Relaxed crystal structures

Li4MgGa (P6/mmm), relaxed in r2SCAN:
{"group": "P6/mmm", "cell": {"a": 4.587, "c": 5.628}, "sites": [["Li", "4h", "1/3", "2/3", 0.2756], ["Mg", "1a", 0, 0, 0], ["Ga", "1b", 0, 0, 0.5]]}

MgCu4In (F-43m), relaxed in r2SCAN:
{"group": "F-43m", "cell": {"a": 6.987}, "sites": [["Mg", "4a", 0, 0, 0], ["In", "4c", 0.25, 0.25, 0.25], ["Cu", "16e", 0.6253, 0.6253, 0.6253]]}

Li2MgCd (Fm-3m), relaxed in r2SCAN:
{"group": "Fm-3m", "cell": {"a": 6.66}, "sites": [["Cd", "4a", 0, 0, 0], ["Mg", "4b", 0.5, 0.5, 0.5], ["Li", "8c", 0.25, 0.25, 0.25]]}

MgAg6Sn (Fm-3m), relaxed in r2SCAN:
{"group": "Fm-3m", "cell": {"a": 8.34}, "sites": [["Sn", "4a", 0, 0, 0], ["Mg", "4b", 0.5, 0.5, 0.5], ["Ag", "24d", 0, 0.25, 0.25]]}

MgAg6Sn (P-6m2), relaxed in r2SCAN:
{"group": "P-6m2", "cell": {"a": 5.907, "c": 4.8}, "sites": [["Sn", "1c", "1/3", "2/3", 0], ["Mg", "1f", "2/3", "1/3", 0.5], ["Ag", "3j", 0.8327, 0.1673, 0], ["Ag", "3k", 0.1634, 0.8366, 0.5]]}

MgAg8Sb (P4/m), relaxed in r2SCAN:
{"group": "P4/m", "cell": {"a": 6.591, "c": 4.179}, "sites": [["Sb", "1a", 0, 0, 0], ["Mg", "1d", 0.5, 0.5, 0.5], ["Ag", "4j", 0.204, 0.4009, 0], ["Ag", "4k", 0.6893, 0.8967, 0.5]]}

LiMg (Fd-3m), relaxed in r2SCAN:
{"group": "Fd-3m", "origin": 2, "cell": {"a": 8.782}, "sites": [["Li", "16c", 0, 0, 0], ["Mg", "16d", 0.5, 0.5, 0.5]]}

MgAg4Cd3 (R-3m), relaxed in PBEsol:
{"group": "R-3m", "cell": {"a": 5.884, "c": 14.46}, "sites": [["Mg", "3a", 0, 0, 0], ["Ag", "3b", 0, 0, 0.5], ["Ag", "9e", 0.5, 0, 0], ["Cd", "9d", 0.5, 0, 0.5]]}

Mg3Ag12Cd3Al2 (R32), relaxed in r2SCAN:
{"group": "R32", "cell": {"a": 10.164, "c": 12.086}, "sites": [["Al", "6c", 0, 0, 0.3007], ["Ag", "18f", 0.133, 0.7508, 0.9404], ["Ag", "18f", 0.8693, 0.8118, 0.8863], ["Mg", "9d", 0.4128, 0, 0], ["Cd", "9e", 0.8247, 0, 0.5]]}

MgAg5Zn4 (C2221), relaxed in r2SCAN:
{"group": "C222_1", "cell": {"a": 9.729, "b": 9.695, "c": 6.788}, "sites": [["Mg", "4a", 0.9545, 0, 0], ["Ag", "4b", 0, 0.4543, 0.25], ["Ag", "8c", 0.7889, 0.9173, 0.3269], ["Ag", "8c", 0.4153, 0.7846, 0.923], ["Zn", "8c", 0.6846, 0.8752, 0.9335], ["Zn", "8c", 0.8725, 0.1924, 0.3115]]}

Mg3Ag12Hg3Ga2 (R32), relaxed in PBEsol:
{"group": "R32", "cell": {"a": 10.093, "c": 12.024}, "sites": [["Ga", "6c", 0, 0, 0.3009], ["Ag", "18f", 0.1346, 0.7547, 0.9402], ["Ag", "18f", 0.8695, 0.8127, 0.8876], ["Mg", "9d", 0.4165, 0, 0], ["Hg", "9e", 0.8219, 0, 0.5]]}

Mg3Ag12Cd3Al2 (R32), relaxed in PBEsol:
{"group": "R32", "cell": {"a": 10.079, "c": 11.964}, "sites": [["Al", "6c", 0, 0, 0.2991], ["Ag", "18f", 0.1329, 0.7508, 0.9404], ["Ag", "18f", 0.87, 0.8119, 0.8866], ["Mg", "9d", 0.4122, 0, 0], ["Cd", "9e", 0.8246, 0, 0.5]]}

Mg3Ag12Hg3Ga2 (R32), relaxed in r2SCAN:
{"group": "R32", "cell": {"a": 10.184, "c": 12.177}, "sites": [["Ga", "6c", 0, 0, 0.3029], ["Ag", "18f", 0.1354, 0.7558, 0.9403], ["Ag", "18f", 0.8682, 0.8127, 0.8875], ["Mg", "9d", 0.4186, 0, 0], ["Hg", "9e", 0.8205, 0, 0.5]]}

Mg3Ag12Cd3Al2 (R-3m), relaxed in r2SCAN:
{"group": "R-3m", "cell": {"a": 4.619, "c": 57.189}, "sites": [["Mg", "3a", 0, 0, 0], ["Al", "6c", 0, 0, 0.101], ["Ag", "6c", 0, 0, 0.1992], ["Cd", "6c", 0, 0, 0.2991], ["Mg", "6c", 0, 0, 0.4002], ["Cd", "3b", 0, 0, 0.5], ["Ag", "6c", 0, 0, 0.0525], ["Ag", "6c", 0, 0, 0.1488], ["Ag", "6c", 0, 0, 0.2481], ["Ag", "6c", 0, 0, 0.3496], ["Ag", "6c", 0, 0, 0.4486]]}

Mg3Ag12Cd3Al2 (R3), relaxed in r2SCAN:
{"group": "R3", "cell": {"a": 9.994, "c": 12.46}, "sites": [["Al", "3a", 0, 0, 0.308], ["Al", "3a", 0, 0, 0.6526], ["Ag", "9b", 0.1305, 0.75, 0.9179], ["Ag", "9b", 0.7488, 0.135, 0.0414], ["Mg", "9b", 0.8517, 0.7889, 0.8607], ["Cd", "9b", 0.8008, 0.8594, 0.094], ["Ag", "9b", 0.4256, -0.0043, -0.0187], ["Ag", "9b", 0.8323, 0.0039, 0.4805]]}

MgAg5Zn4 (P21), relaxed in r2SCAN:
{"group": "P2_1", "cell": {"a": 6.749, "b": 6.899, "c": 6.873, "beta": 89.34}, "sites": [["Mg", "2a", 0.1247, 0.204, 0.2059], ["Ag", "2a", 0.3759, 0.7925, 0.7049], ["Ag", "2a", 0.4515, 0.1198, 0.9531], ["Ag", "2a", 0.9504, 0.3792, 0.5493], ["Ag", "2a", 0.1987, 0.4503, 0.8805], ["Ag", "2a", 0.7058, 0.0442, 0.62], ["Zn", "2a", 0.0627, 0.0653, 0.8115], ["Zn", "2a", 0.4408, 0.9354, 0.3133], ["Zn", "2a", 0.807, 0.3104, 0.9381], ["Zn", "2a", 0.6843, 0.6842, 0.433]]}

MgAg5Zn4 (C2/m), relaxed in r2SCAN:
{"group": "C2/m", "cell": {"a": 8.885, "b": 5.12, "c": 14.573, "beta": 100.03}, "sites": [["Ag", "2a", 0, 0, 0], ["Mg", "4i", 0.3422, 0, 0.0308], ["Zn", "4i", 0.8744, 0, 0.1549], ["Zn", "8j", 0.6248, 0.2454, 0.1571], ["Ag", "4i", 0.3895, 0, 0.2222], ["Ag", "4i", 0.4799, 0, 0.4048], ["Ag", "4i", 0.1116, 0, 0.3252], ["Ag", "4i", 0.7755, 0, 0.3252], ["Ag", "2c", 0, 0, 0.5], ["Zn", "4f", 0.25, 0.25, 0.5]]}
